Relaxed structures: CoGaGe

In CoGaGe, every Ga atom was replaced by Mg, Al or In. Each began in the structure of CoGaGe, and the atoms and the lattice relaxed within its symmetry.

CoInGe (P4/nmm), spin-polarized, relaxed in r2SCAN (VASP):
{"group": "P4/nmm", "origin": 2, "cell": {"a": 4.126, "c": 5.823}, "sites": [["Co", "2a", 0.25, 0.75, 0], ["Ge", "2c", 0.25, 0.25, 0.2255], ["In", "2c", 0.25, 0.25, 0.6937]]}

CoMgGe (P4/nmm), held on the lattice of CoGaGe, spin-polarized, relaxed in PBEsol (VASP):
{"group": "P4/nmm", "origin": 2, "cell": {"a": 3.92, "c": 5.455}, "sites": [["Co", "2a", 0.25, 0.75, 0], ["Ge", "2c", 0.25, 0.25, 0.2275], ["Mg", "2c", 0.25, 0.25, 0.6893]]}

CoMgGe (P4/nmm), held on the lattice of CoGaGe, spin-polarized, relaxed in r2SCAN (VASP):
{"group": "P4/nmm", "origin": 2, "cell": {"a": 3.96, "c": 5.434}, "sites": [["Co", "2a", 0.25, 0.75, 0], ["Ge", "2c", 0.25, 0.25, 0.2229], ["Mg", "2c", 0.25, 0.25, 0.691]]}
